Relaxed structures from a DFT study of an O vacancy near the interface of Al2O3 on Al0.25Ga0.75N(0001)

They can include metastable forms and reference structures, such as a clean host or a free molecule. Learned potentials proposed many of the starting structures, and made any amorphous part.

A periodic cell (Al142Ga112H8N150O157), relaxed in HSE06:
569
Lattice="11.037 11.47 0 -11.92 11.47 0 -0.3357 -0.4538 23.5157" pbc="T T T"
N -8.43 12.358 0.02
N 3.055 12.367 0.011
N -6.346 14.652 0.048
N 2.529 4.003 0.121
N -0.527 4.797 0.128
N -3.628 5.496 0.091
N 0.8 10.095 0.066
N 5.153 14.649 0.121
N 2.096 15.465 0.114
N -0.968 16.263 0.127
N -4.077 16.966 0.072
N 0.359 21.56 0.065
N 0.36 1.684 0.21
N 4.71 6.296 0.206
N -4.561 8.596 0.196
N 6.921 8.595 0.188
N 3.949 9.34 0.249
N -0.084 13.154 0.208
N -3.198 13.87 0.16
N 8.295 13.87 0.178
N 4.26 17.764 0.202
N 1.735 7.087 0.285
N -1.438 7.849 0.334
N -7.536 9.334 0.259
N -2.365 10.925 0.335
N 9.116 10.921 0.33
N -5.387 11.636 0.326
N 6.096 11.637 0.333
N 1.291 18.551 0.285
N -1.88 19.313 0.326
Al -6.749 12.931 0.731
Ga -9.735 13.652 0.728
Ga 1.741 13.652 0.729
Ga -4.575 15.191 0.691
Ga 6.939 15.199 0.733
Ga -0.991 3.009 0.768
Ga 1.224 5.259 0.809
Ga -1.905 6.006 0.82
Ga -4.945 6.763 0.78
Al 3.487 7.582 0.846
Ga -8.915 10.627 0.762
Ga 2.565 10.631 0.755
Ga -0.524 11.342 0.813
Al 4.732 12.917 0.761
Ga -1.446 14.475 0.759
Ga -7.602 15.939 0.767
Ga 3.871 15.952 0.789
Ga 0.785 16.723 0.805
Ga -2.35 17.472 0.812
Ga -5.382 18.236 0.78
Al 3.043 19.048 0.849
Ga -0.962 22.81 0.81
Ga 0.355 8.357 0.856
Ga -2.816 9.095 0.905
Ga 8.667 9.093 0.899
Al -5.818 9.838 0.866
Al 5.666 9.837 0.864
Al -3.64 12.19 0.887
Al 7.847 12.188 0.893
Ga -0.088 19.823 0.854
N -0.962 2.972 2.719
N 4.312 4.494 2.728
N -4.962 6.8 2.74
N 6.52 6.801 2.736
N 3.396 7.566 2.733
N -8.932 10.671 2.724
N 2.548 10.673 2.719
N -6.753 12.867 2.676
N 4.726 12.862 2.692
N -9.768 13.642 2.704
N 1.709 13.641 2.704
N -1.409 14.441 2.711
N -4.526 15.198 2.691
N 6.959 15.198 2.716
N 3.87 15.963 2.741
N 2.952 19.033 2.738
N 1.238 5.306 2.762
N -1.867 6.017 2.775
N 0.391 8.311 2.797
N -2.758 9.092 2.821
N 8.722 9.091 2.817
N -5.824 9.893 2.753
N 5.657 9.892 2.751
N -0.534 11.373 2.755
N 10.946 11.372 2.754
N -3.683 12.155 2.765
N 7.799 12.153 2.77
N 0.796 16.772 2.759
N -2.312 17.485 2.767
N -0.052 19.778 2.796
Ga 2.547 3.978 3.346
Ga -7.616 9.369 3.349
Ga 3.864 9.37 3.347
Al -5.423 11.655 3.34
Al 6.061 11.651 3.347
Al -8.481 12.403 3.338
Al 2.995 12.401 3.344
Ga -6.286 14.666 3.32
Ga 5.194 14.666 3.33
Ga 0.366 1.698 3.359
Ga -0.529 4.751 3.387
Ga -3.648 5.511 3.367
Ga 4.749 6.287 3.351
Al 1.68 7.048 3.375
Ga -1.412 7.81 3.386
Ga -4.531 8.58 3.406
Ga 6.951 8.579 3.406
Ga 0.807 10.119 3.398
Ga -2.32 10.892 3.395
Ga 9.163 10.888 3.396
Ga -0.08 13.169 3.357
Ga -3.19 13.948 3.356
Ga 8.297 13.944 3.367
Ga 2.103 15.447 3.352
Ga -0.973 16.218 3.381
Ga -4.093 16.974 3.358
Ga 4.307 17.759 3.359
Al 1.237 18.515 3.376
Ga -1.855 19.277 3.384
Ga 0.364 21.586 3.399
N -5.402 11.65 5.242
N 6.079 11.649 5.246
N 0.312 1.722 5.317
N -2.695 2.475 5.323
N 2.543 3.977 5.299
N -0.551 4.708 5.346
N -3.669 5.547 5.319
N -6.687 6.316 5.315
N 4.793 6.316 5.309
N 1.664 7.037 5.274
N -1.445 7.84 5.336
N -7.642 9.388 5.301
N 3.837 9.389 5.298
N -10.655 10.127 5.345
N 0.824 10.129 5.344
N -2.308 10.841 5.347
N 9.172 10.839 5.349
N -8.518 12.368 5.256
N 2.96 12.368 5.259
N -0.131 13.193 5.314
N -3.14 13.947 5.315
N -6.278 14.685 5.28
N 5.201 14.685 5.286
N 2.099 15.447 5.303
N -0.995 16.177 5.342
N -4.111 17.015 5.312
N 1.221 18.505 5.275
N -1.887 19.308 5.335
N -4.493 8.563 5.358
N 6.987 8.563 5.357
Ga 2.096 2.193 5.946
Al -0.973 2.958 5.95
Ga -4.064 3.734 5.92
Ga 4.318 4.508 5.89
Ga -1.874 6.028 5.923
Al -4.951 6.808 5.912
Al 6.528 6.807 5.909
Ga -8.053 7.584 5.916
Ga 3.428 7.583 5.913
Ga 0.347 8.328 5.935
Al -2.747 9.087 5.93
Al 8.733 9.086 5.932
Ga -5.85 9.87 5.913
Ga 5.631 9.868 5.913
Al -8.93 10.633 5.925
Al 2.549 10.633 5.925
Ga 7.844 12.149 5.929
Ga -3.637 12.151 5.924
Ga -6.747 12.901 5.9
Ga 4.732 12.899 5.903
Ga 1.652 13.663 5.948
Al -1.418 14.429 5.946
Ga -4.508 15.205 5.917
Ga 3.876 15.978 5.893
Ga -2.318 17.497 5.921
Ga -0.096 19.798 5.937
Ga -0.09 -0.081 5.965
Ga 1.223 5.255 5.95
Ga -0.533 11.39 5.961
Ga 0.778 16.725 5.951
N 4.27 4.498 7.831
N -4.948 6.808 7.799
N 6.533 6.809 7.797
N -2.727 9.1 7.826
N 8.752 9.1 7.829
N -8.913 10.609 7.826
N 2.566 10.609 7.824
N 3.826 15.967 7.834
N -0.057 -0.049 7.922
N 2.058 2.229 7.924
N -0.979 2.906 7.86
N -4.042 3.701 7.871
N 1.252 5.228 7.926
N -1.86 6.013 7.864
N -8.048 7.624 7.869
N 3.433 7.623 7.866
N 0.349 8.316 7.883
N -5.895 9.878 7.861
N 5.585 9.877 7.86
N -0.501 11.421 7.919
N -3.638 12.177 7.883
N 7.843 12.176 7.886
N -6.762 12.917 7.852
N 4.717 12.917 7.853
N 1.615 13.699 7.925
N -1.422 14.376 7.858
N -4.484 15.172 7.87
N 0.808 16.697 7.927
N -2.303 17.483 7.863
N -0.094 19.787 7.886
Ga -6.723 6.299 8.414
Ga 4.758 6.3 8.413
Ga -4.519 8.62 8.436
Ga 6.961 8.62 8.438
Ga -6.294 14.707 8.438
Ga 5.185 14.707 8.439
Al 0.331 1.691 8.544
Al -2.729 2.45 8.459
Al 2.573 3.972 8.479
Ga -0.57 4.72 8.503
Ga -3.638 5.525 8.464
Ga 1.68 7.054 8.505
Ga -1.421 7.796 8.501
Al -7.623 9.38 8.468
Al 3.857 9.379 8.464
Ga -10.67 10.096 8.537
Ga 0.807 10.095 8.531
Ga -2.286 10.887 8.497
Ga 9.195 10.888 8.501
Ga -5.421 11.663 8.5
Ga 6.059 11.663 8.501
Ga -8.525 12.393 8.509
Ga 2.954 12.393 8.509
Al -0.113 13.16 8.543
Al -3.173 13.921 8.457
Al 2.129 15.441 8.479
Ga -1.015 16.19 8.503
Ga -4.08 16.995 8.466
Ga 1.236 18.525 8.507
Ga -1.863 19.265 8.505
N -2.701 2.472 10.341
N -6.712 6.278 10.333
N 4.77 6.28 10.334
N -3.146 13.942 10.34
N 2.653 3.981 10.39
N -3.667 5.539 10.411
N -1.416 7.763 10.447
N -4.542 8.698 10.37
N 6.938 8.702 10.372
N -7.627 9.414 10.365
N 3.854 9.413 10.358
N -2.266 10.882 10.444
N 9.216 10.886 10.448
N -6.317 14.742 10.374
N 5.161 14.742 10.374
N 2.208 15.45 10.39
N -4.111 17.009 10.415
N 0.304 1.684 10.495
N -0.602 4.7 10.473
N 1.695 7.029 10.478
N -10.629 10.045 10.503
N 0.847 10.044 10.493
N -5.461 11.676 10.462
N 6.019 11.678 10.461
N -8.553 12.363 10.479
N 2.926 12.362 10.479
N -0.139 13.151 10.496
N -1.047 16.17 10.474
N 1.25 18.5 10.48
N -1.859 19.232 10.452
Ga -4.073 3.719 10.912
Ga 1.234 5.201 10.889
Ga -4.517 15.188 10.913
Ga 0.791 16.672 10.887
Al -1.021 2.935 11.041
Al 4.383 4.564 10.985
Ga -4.976 6.866 10.953
Ga 6.503 6.87 10.959
Ga -7.984 7.597 10.971
Ga 3.496 7.599 10.968
Ga -2.733 9.105 10.998
Ga 8.747 9.11 11
Al -5.886 9.907 10.985
Al 5.591 9.911 10.985
Ga -6.797 12.985 11.025
Ga 4.683 12.985 11.025
Al -1.465 14.403 11.038
Al 3.94 16.031 10.986
Ga 2.085 2.232 11.066
Ga 0.34 8.256 11.14
Al -8.926 10.602 11.11
Al 2.55 10.598 11.097
Ga -3.64 12.158 11.05
Ga 7.839 12.162 11.055
Ga 1.643 13.7 11.066
Ga -0.103 19.727 11.144
Ga -1.938 6.014 11.161
Ga -11.979 11.289 11.184
Ga -0.504 11.282 11.178
Ga -2.384 17.483 11.169
H -3.603 12.185 12.589
H 7.869 12.188 12.594
O 1.156 4.987 12.719
O -4.883 7.34 12.718
O 6.603 7.359 12.723
O -6.147 9.901 12.726
O 5.32 9.912 12.723
O -4.587 14.841 12.746
O 6.897 14.846 12.743
O 0.708 16.465 12.717
O -7.605 7.475 12.773
O 3.879 7.482 12.77
O -2.417 8.947 12.819
O -7.183 13.496 12.843
O 4.302 13.489 12.844
O -7.183 16.234 12.752
O 4.287 16.225 12.752
O -2.844 20.434 12.822
O -1.073 2.979 12.866
O -8.885 10.788 12.907
O 2.576 10.764 12.889
O -1.519 14.449 12.864
O 1.877 2.427 12.99
O -2.464 6.116 12.992
O 0.24 7.869 13.039
O -0.253 10.711 12.983
O 1.442 13.905 12.991
O -2.92 17.587 13.004
O -0.206 19.347 13.047
O -0.679 22.202 12.992
Al -3.331 7.635 13.555
Al -6.23 14.855 13.624
Al 5.255 14.853 13.629
Al -3.758 19.125 13.557
Al 0.511 3.56 13.667
Al -6.157 8.286 13.693
Al 5.323 8.304 13.691
Al -3.169 14.322 13.745
Al 0.067 15.035 13.655
Al -2.726 2.851 13.751
Al 3.999 6.045 13.796
Al 0.844 6.371 13.78
Al -7.312 10.726 13.831
Al 4.145 10.742 13.827
Al 3.549 17.504 13.799
Al 0.392 17.844 13.786
Al -0.913 9.17 13.945
Al -1.339 20.668 13.945
Al -8.593 13.629 13.982
Al 2.893 13.632 13.984
Al 1.133 11.13 14.171
Al -10.336 11.154 14.193
O -0.357 5.365 14.6
O 2.416 6.166 14.647
O -3.236 12.745 14.606
O 8.269 12.745 14.616
O -0.813 16.828 14.595
O 1.964 17.636 14.648
O -4.513 8.556 14.748
Al -2.133 5.712 14.77
O 6.971 8.57 14.753
O -6.376 11.868 14.809
O 5.13 11.858 14.8
O -7.765 14.994 14.847
Al -2.594 17.178 14.79
O -6.373 6.776 14.908
O 5.108 6.789 14.911
O -7.232 9.301 14.866
O 4.24 9.312 14.863
O 3.736 14.985 14.857
O -2.426 3.96 15.047
O -1.86 7.605 14.98
O 2.684 12.119 14.952
O -8.818 12.157 14.994
O -0.008 12.257 15.048
O -2.895 15.425 15.049
O -2.327 19.071 14.988
O 0.448 0.798 15.075
O 0.742 9.636 15.122
O -2.009 10.184 15.108
O 9.485 10.194 15.118
O -5.223 14.381 15.078
O 6.293 14.374 15.063
O 0.308 21.118 15.125
Al -1.764 11.902 15.235
Al 9.737 11.915 15.265
O 0.836 3.352 15.402
Al -4.876 12.552 15.427
Al 6.625 12.552 15.424
O 0.383 14.817 15.39
O -3.927 5.87 15.467
O -4.4 17.321 15.53
Al -3.477 9.534 15.835
Al 8.014 9.546 15.842
Al -4.966 7.221 15.999
Al 6.515 7.244 16.003
Al -3.953 4.157 16.157
Al -4.42 15.608 16.18
Al -0.128 4.742 16.331
Al 4.102 12.196 16.32
Al -0.573 16.211 16.325
Al 2.355 6.339 16.418
O -4.21 11.005 16.399
O 7.284 11.017 16.412
Al -7.406 12.219 16.35
Al 1.91 17.815 16.42
Al 4.027 9.02 16.549
Al 0.061 13.397 16.513
Al 0.551 1.932 16.563
Al -7.446 9.022 16.556
Al -7.567 15.323 16.59
Al 3.94 15.323 16.619
O -8.966 8.096 16.728
O 2.515 8.091 16.726
O -1.166 1.285 16.787
O -1.739 5.696 16.834
Al 0.982 9.089 16.768
O -1.634 12.752 16.755
O -2.18 17.16 16.819
Al 0.549 20.579 16.775
O 0.74 6.139 16.87
Al -1.831 7.472 16.897
O 0.294 17.604 16.865
Al -2.274 18.942 16.908
O -3.489 8.161 16.969
O -5.767 12.803 17.025
O 5.711 12.808 17.017
O -3.932 19.644 16.978
O -8.102 13.729 17.137
O 3.351 13.696 17.065
O -6.162 7.944 17.217
O 5.311 7.947 17.221
O -5.99 15.882 17.231
O 5.525 15.954 17.157
O 3.269 5.106 17.291
O -0.678 8.774 17.305
O -7.526 10.657 17.294
O 3.949 10.656 17.291
O 2.826 16.578 17.279
O -1.113 20.246 17.303
O -0.657 14.869 17.546
O -0.205 3.414 17.558
O -2.989 3.705 17.661
O -3.433 15.171 17.666
Al -4.762 11.749 17.921
Al 6.72 11.77 17.929
O 1.032 12.738 17.945
Al -2.321 13.845 17.945
Al -1.869 2.389 17.955
O -10.409 12.797 18.005
O -9.912 9.799 18.365
O 1.559 9.783 18.36
Al -2.42 5.243 18.569
O -3.438 12.566 18.643
Al 2.553 13.589 18.605
Al -2.849 16.718 18.556
O 8.044 12.578 18.657
Al -8.668 13.7 18.811
O -1.754 7.141 18.879
Al -6.404 7.581 18.942
Al 5.064 7.589 18.943
O -2.193 18.584 18.862
Al -1.229 9.169 18.988
Al 5.419 15.916 19.029
Al -1.641 20.674 18.98
O -5.588 10.717 19.091
O 5.893 10.715 19.081
Al 1.048 11.331 19.116
Al -10.399 11.379 19.104
Al -6.037 16.017 19.052
O 2.098 3.591 19.223
Al 2.925 5.217 19.246
O -2.814 10.016 19.226
O 8.681 10.019 19.225
Al -7.406 10.566 19.21
Al 4.069 10.578 19.201
O -0.655 10.898 19.191
O 1.624 15.018 19.189
Al 2.527 16.645 19.22
O -1.076 22.39 19.189
Al 0.267 3.372 19.341
O -6.824 5.937 19.338
O 4.645 5.925 19.302
O -7.735 8.732 19.258
O 3.736 8.735 19.263
Al -0.208 14.849 19.346
O 1.678 6.558 19.363
O 2.895 11.999 19.446
O 1.249 18.007 19.35
O -0.927 2.065 19.485
O -0.849 4.85 19.498
Al 1.94 8.357 19.532
O -8.528 11.994 19.473
O -1.367 13.515 19.47
O -7.144 14.67 19.533
O -1.293 16.313 19.492
Al 1.51 19.814 19.523
O -3.965 5.122 19.587
Al -2.093 11.846 19.566
Al 9.404 11.863 19.568
O -4.398 16.588 19.576
Al -0.192 6.572 19.703
Al -4.391 9.622 19.746
Al 7.1 9.617 19.727
Al -0.618 18.036 19.688
O -4.994 8.03 19.823
O 6.485 8.025 19.81
O 0.117 8.427 19.971
O -0.32 19.888 19.954
O -10.338 11.118 21.023
O 1.136 11.129 21.026
O 0.537 3.536 21.223
O 3.042 5.04 21.176
O -7.504 10.528 21.193
O 3.971 10.546 21.167
O -5.211 13.484 21.227
O 0.106 14.999 21.221
O 2.594 16.497 21.157
O -9.432 8.577 21.344
O 2.048 8.594 21.348
O -2.642 11.997 21.293
O 8.854 11.996 21.299
O 6.267 13.426 21.296
O -8.522 13.672 21.432
O 3.06 13.705 21.428
Al -6.705 14.33 21.418
O -6.135 16.154 21.426
O -2.553 3.76 21.489
Al -3.901 5.043 21.499
O -0.676 6.284 21.466
O -4.259 9.683 21.515
O 7.227 9.68 21.499
Al 2.751 11.869 21.533
O -2.985 15.236 21.483
O 5.339 16.12 21.515
Al -4.336 16.513 21.516
O -1.111 17.748 21.456
O -3.475 6.841 21.619
O -6.662 7.562 21.616
O 4.816 7.564 21.6
O -1.469 9.193 21.628
Al 0.468 9.515 21.633
Al -8.742 11.843 21.55
O -3.91 18.311 21.606
O -1.901 20.659 21.622
Al 0.034 20.981 21.626
Al -0.898 4.464 21.727
Al 4.846 14.315 21.664
Al 1.817 15.017 21.739
Al -1.329 15.933 21.734
Al 2.233 3.557 21.75
Al -4.866 7.994 21.764
Al 6.619 7.994 21.755
Al -3.597 13.51 21.78
Al 7.901 13.502 21.798
Al 4.013 17.282 21.831
Al 4.462 5.817 21.854
Al -7.815 8.922 21.906
Al 3.669 8.935 21.895
Al -1.864 7.456 22.023
Al -2.741 10.394 22.032
Al 8.745 10.39 22.025
Al -2.296 18.923 22.013
H 0.014 1.21 22.706
H -0.427 12.678 22.705
H 1.367 6.655 22.782
H -5.694 11.16 22.818
H 5.791 11.175 22.824
H 0.928 18.122 22.782
